Relaxed structures from a DFT study of these cases:
- bulk tetragonal (P4mm) KNbO3; stress-free
- bulk CsCl-type RhAl; stress-free
- a shorted capacitor of tetragonal (P4mm) KNbO3 (001) between Rh-ended RhAl(001) electrodes; 17 cation planes thick, ending in NbO2, CsCl-type RhAl strained to fit the film, abrupt single-domain model

They can include metastable forms, forms that only their symmetry keeps from distorting, and reference structures, such as a clean host or a free molecule. Many lattices were held, and may come from another functional. Learned potentials proposed many of the starting structures, and made any amorphous part.

A periodic stack of film and electrode (6 Al, 8 K, 9 Nb, 26 O and 8 Rh atoms), relaxed in r2SCAN+rVV10 with its third lattice vector free:
57
Lattice="3.9696 0 0 0 3.9696 0 0 0 45.5808" pbc="T T T"
O 1.985 0 1.905
O 0 1.985 1.905
Nb 1.985 1.985 2.042
O 1.985 1.985 3.918
K 0 0 4.004
O 1.985 0 5.952
O 0 1.985 5.952
Nb 1.985 1.985 6.089
O 1.985 1.985 7.965
K 0 0 8.05
O 1.985 0 10
O 0 1.985 10
Nb 1.985 1.985 10.135
O 1.985 1.985 12.013
K 0 0 12.094
O 1.985 0 14.044
O 0 1.985 14.044
Nb 1.985 1.985 14.177
K 0 0 16.136
O 1.985 1.985 16.057
O 1.985 0 18.087
O 0 1.985 18.087
Nb 1.985 1.985 18.213
O 1.985 1.985 20.1
K 0 0 20.176
O 1.985 0 22.126
O 0 1.985 22.126
Nb 1.985 1.985 22.234
O 1.985 1.985 24.139
K 0 0 24.196
O 1.985 0 26.16
O 0 1.985 26.16
Nb 1.985 1.985 26.232
K 0 0 28.181
O 1.985 1.985 28.17
O 1.985 0 30.121
O 0 1.985 30.121
Nb 1.985 1.985 30.199
Rh 1.985 0 32.232
Rh 0 1.985 32.232
Al 0 0 33.661
Al 1.985 1.985 33.702
Rh 1.985 0 35.264
Rh 0 1.985 35.264
Al 0 0 36.81
Al 1.985 1.985 36.811
Rh 1.985 0 38.349
Rh 0 1.985 38.349
Al 1.985 1.985 39.921
Al 0 0 39.955
Rh 1.985 0 41.377
Rh 0 1.985 41.377
O 1.985 0 43.496
O 0 1.985 43.496
Nb 1.985 1.985 43.564
O 1.985 1.985 45.452
K 0 0 45.558
